Relaxed surfaces of Sr2Sn (Pnma)

Miller indices refer to the conventional cell with roughly a = 8.4 Å, b = 5.4 Å, c = 10.1 Å. A slab's termination, or an adsorbate's site, needn't be the most stable one. Unless it was free, the lattice is the bulk crystal's, which may come from another functional.

A (001) slab (8 Sn and 16 Sr atoms), relaxed in r2SCAN:
24
Lattice="5.3772 0 0 0 8.4616 0 0 0 34.1753" pbc="T T F"
Sr 1.344 3.963 7.914
Sn 4.033 2.191 8.621
Sr 4.033 7.319 8.646
Sr 1.344 1.236 10.34
Sn 1.344 6.33 10.472
Sr 4.033 4.126 11.336
Sr 4.033 8.362 12.772
Sn 1.344 2.153 13.547
Sr 1.344 5.573 13.778
Sr 4.033 2.96 15.341
Sn 4.033 6.361 15.601
Sr 1.344 0.196 16.387
Sr 1.344 4.427 17.789
Sn 4.033 2.131 18.574
Sr 4.033 7.191 18.834
Sr 1.344 1.342 20.397
Sn 1.344 6.383 20.629
Sr 4.033 4.131 21.404
Sr 4.033 8.357 22.84
Sn 1.344 2.099 23.703
Sr 1.344 5.466 23.836
Sr 4.033 3.089 25.529
Sn 4.033 6.422 25.554
Sr 1.344 8.194 26.261

A (100) slab (8 Sn and 16 Sr atoms), relaxed in r2SCAN:
24
Lattice="5.3772 0 0 0 10.1015 0 0 0 31.9755" pbc="T T F"
Sr 1.344 6.871 8.094
Sr 1.344 0.824 8.578
Sn 4.033 8.81 9.309
Sn 1.344 3.859 9.826
Sr 4.033 5.564 10.532
Sr 4.033 1.682 11.437
Sr 1.344 8.177 11.951
Sr 1.344 4.194 13.16
Sn 1.344 0.937 13.823
Sn 4.033 6.122 13.922
Sr 4.033 9.336 14.731
Sr 4.033 3.228 15.844
Sr 1.344 6.874 16.132
Sr 1.344 0.766 17.244
Sn 1.344 3.979 18.054
Sn 4.033 9.164 18.152
Sr 4.033 5.908 18.816
Sr 4.033 1.925 20.025
Sr 1.344 8.42 20.539
Sr 1.344 4.538 21.443
Sn 4.033 6.243 22.149
Sn 1.344 1.292 22.666
Sr 4.033 9.277 23.397
Sr 4.033 3.23 23.881

A (210) slab (16 Sn and 32 Sr atoms), relaxed in r2SCAN:
48
Lattice="10.1015 0 0 0 13.6842 0 0 0 27.0615" pbc="T T F"
Sn 3.878 2.897 7.904
Sn 1.173 9.739 7.904
Sr 1.797 6.385 7.995
Sr 3.254 13.227 7.995
Sr 0.694 2.602 8.218
Sr 4.357 9.444 8.218
Sr 5.913 5.386 8.286
Sr 9.239 12.228 8.286
Sr 6.692 1.763 9.397
Sr 8.461 8.605 9.397
Sn 9.019 5.113 9.455
Sn 6.133 11.955 9.455
Sn 0.909 0.264 10.673
Sn 4.142 7.106 10.673
Sr 3.311 3.712 11.152
Sr 1.74 10.554 11.152
Sr 0.88 6.726 11.707
Sr 4.171 13.568 11.707
Sr 9.446 2.907 12.003
Sr 5.706 9.749 12.003
Sr 6.894 5.858 12.303
Sr 8.258 12.7 12.303
Sn 6.233 2.326 12.8
Sn 8.919 9.168 12.8
Sn 1.182 4.516 14.261
Sn 3.868 11.359 14.261
Sr 1.844 0.984 14.759
Sr 3.207 7.826 14.759
Sr 4.396 3.935 15.058
Sr 0.655 10.777 15.058
Sr 5.931 0.116 15.354
Sr 9.221 6.958 15.354
Sr 8.362 3.13 15.909
Sr 6.791 9.973 15.909
Sn 5.959 6.579 16.389
Sn 9.193 13.421 16.389
Sn 3.968 1.729 17.606
Sn 1.082 8.571 17.606
Sr 1.641 5.079 17.665
Sr 3.41 11.921 17.665
Sr 0.862 1.456 18.776
Sr 5.744 4.24 18.844
Sr 4.188 8.298 18.776
Sr 9.408 11.082 18.844
Sr 6.847 0.458 19.067
Sr 8.305 7.3 19.067
Sn 8.929 3.945 19.158
Sn 6.223 10.787 19.158

A (111) slab (12 Sn and 24 Sr atoms), relaxed in r2SCAN:
36
Lattice="10.0256 0 0 2.8841 11.0742 0 0 0 27.9943" pbc="T T F"
Sr 10.243 10.161 8.24
Sr 8.865 4.123 8.454
Sr 11.647 6.681 8.592
Sn 8.474 7.347 9.402
Sn 6.668 1.944 9.505
Sr 5.092 4.848 9.902
Sr 3.445 0.82 9.968
Sn 3.035 9.245 10.149
Sn 1.752 3.793 10.276
Sr 9.649 1.285 11.078
Sr 5.958 8.316 11.468
Sr 9.714 9.403 11.812
Sr 2.395 6.582 12.117
Sr 8.746 5.197 12.386
Sr 6.051 2.314 12.659
Sn 5.379 5.545 13.366
Sn 6.807 10.938 13.534
Sr 2.267 2.951 13.724
Sr 3.501 9.984 14.27
Sn 8.987 1.996 14.461
Sn 10.415 7.389 14.629
Sr 9.743 10.62 15.336
Sr 7.048 7.737 15.608
Sr 3.373 6.352 15.877
Sr 6.079 3.531 16.182
Sr 9.836 4.618 16.527
Sr 3.261 0.575 16.916
Sn 4.016 9.141 17.718
Sn 2.734 3.689 17.845
Sr 9.465 1.04 18.027
Sr 10.702 8.086 18.093
Sn 9.125 10.99 18.489
Sn 7.32 5.587 18.592
Sr 4.147 6.253 19.402
Sr 6.929 8.811 19.54
Sr 5.551 2.773 19.754

A (102) slab (12 Sn and 24 Sr atoms), relaxed in r2SCAN:
36
Lattice="5.3772 0 0 0 19.7088 0 0 0 28.3623" pbc="T T F"
Sr 1.344 17.569 7.817
Sr 4.033 1 8.466
Sr 4.033 9.41 8.536
Sr 4.033 5.313 9.176
Sn 1.344 7.557 9.598
Sn 4.033 17.496 9.627
Sn 1.344 2.464 9.854
Sn 4.033 12.256 10.279
Sr 1.344 14.345 10.437
Sr 1.344 10.588 11.169
Sr 1.344 18.96 11.574
Sr 4.033 2.215 11.991
Sr 1.344 5.247 11.999
Sr 4.033 8.135 12.52
Sr 4.033 16.264 12.817
Sr 4.033 12.364 13.548
Sn 4.033 4.94 13.938
Sn 1.344 14.801 14.149
Sn 4.033 19.439 14.214
Sn 1.344 9.592 14.424
Sr 1.344 2.167 14.815
Sr 1.344 17.977 15.546
Sr 1.344 6.396 15.842
Sr 4.033 9.284 16.364
Sr 1.344 12.317 16.371
Sr 4.033 15.28 16.789
Sr 4.033 3.943 17.193
Sr 4.033 0.186 17.925
Sn 1.344 2.275 18.084
Sn 4.033 12.068 18.508
Sn 1.344 16.744 18.736
Sn 4.033 6.974 18.765
Sr 1.344 9.219 19.187
Sr 1.344 5.122 19.826
Sr 1.344 13.531 19.896
Sr 4.033 16.671 20.546

A (112) slab (16 Sn and 32 Sr atoms), relaxed in r2SCAN:
48
Lattice="10.0256 0 0 -4.2575 13.5804 0 0 0 27.4609" pbc="T T F"
Sr -1.311 6.075 7.6
Sn 0.707 0.129 8.097
Sn 6.648 3.643 8.176
Sr 5.595 10.614 8.198
Sr 3.367 2.573 8.316
Sr 1.348 8.666 8.55
Sr 7.351 0.192 8.688
Sr -0.839 12.098 8.88
Sn 1.682 5.488 9.346
Sr -0.356 2.911 9.433
Sr 5.068 6.317 9.365
Sn -1.869 8.857 9.52
Sn 3.069 10.642 10.527
Sr 6.168 3.152 11.342
Sn 4.017 0.666 11.404
Sr -3.563 13.219 11.537
Sr -1.293 6.097 11.768
Sr 2.446 7.537 11.917
Sr 5.928 9.251 12.017
Sr 2.336 3.634 12.253
Sr -0.281 10.454 12.33
Sr 2.667 13.167 12.831
Sn 9.075 2.359 12.893
Sn 5.344 6.019 12.951
Sn 0.424 7.562 14.51
Sr 3.101 0.413 14.63
Sn -3.307 11.222 14.568
Sr 6.049 3.126 15.131
Sr 3.432 9.947 15.208
Sr -0.16 4.329 15.444
Sr 3.322 6.043 15.544
Sr 7.061 7.484 15.693
Sr 9.331 0.362 15.924
Sr -0.4 10.429 16.119
Sn 1.752 12.914 16.057
Sn 2.699 2.938 16.934
Sn 7.637 4.723 17.94
Sr 6.125 10.67 18.028
Sr 0.7 7.264 18.096
Sn 4.086 8.093 18.115
Sr 6.607 1.483 18.581
Sr -1.582 13.388 18.773
Sr 4.42 4.914 18.911
Sr 2.401 11.007 19.145
Sr 0.173 2.966 19.263
Sn -0.88 9.937 19.285
Sn 5.061 13.451 19.364
Sr 7.079 7.505 19.861
